Relaxed crystal structures

CsSbTe2 (R3m), relaxed in r2SCAN+rVV10:
{"group": "R3m", "cell": {"a": 4.483, "c": 26.786}, "sites": [["Sb", "3a", 0, 0, 0], ["Cs", "3a", 0, 0, 0.1673], ["Te", "3a", 0, 0, 0.397], ["Te", "3a", 0, 0, 0.6032]]}

BaBiSbTe (R3m), relaxed in r2SCAN+rVV10:
{"group": "R3m", "cell": {"a": 4.659, "c": 23.827}, "sites": [["Te", "3a", 0, 0, 0], ["Ba", "3a", 0, 0, 0.7546], ["Sb", "3a", 0, 0, 0.517], ["Bi", "3a", 0, 0, 0.2484]]}

CsHfSbTe (R3m), relaxed in r2SCAN+rVV10:
{"group": "R3m", "cell": {"a": 4.217, "c": 26.822}, "sites": [["Te", "3a", 0, 0, 0], ["Cs", "3a", 0, 0, 0.7734], ["Sb", "3a", 0, 0, 0.545], ["Hf", "3a", 0, 0, 0.2689]]}

CsThSbTe (R3m), relaxed in r2SCAN+rVV10:
{"group": "R3m", "cell": {"a": 4.633, "c": 26.776}, "sites": [["Te", "3a", 0, 0, 0], ["Cs", "3a", 0, 0, 0.7695], ["Sb", "3a", 0, 0, 0.5379], ["Th", "3a", 0, 0, 0.2645]]}

SnBiSb2 (R3m), relaxed in r2SCAN+rVV10:
{"group": "R3m", "cell": {"a": 4.318, "c": 23.204}, "sites": [["Sb", "3a", 0, 0, 0], ["Sn", "3a", 0, 0, 0.73], ["Bi", "3a", 0, 0, 0.4982], ["Sb", "3a", 0, 0, 0.2369]]}

Sn2SbTe (R-3m), relaxed in r2SCAN+rVV10:
{"group": "R-3m", "cell": {"a": 4.349, "c": 21.765}, "sites": [["Sn", "6c", 0, 0, 0.2544], ["Sb", "3a", 0, 0, 0], ["Te", "3b", 0, 0, 0.5]]}
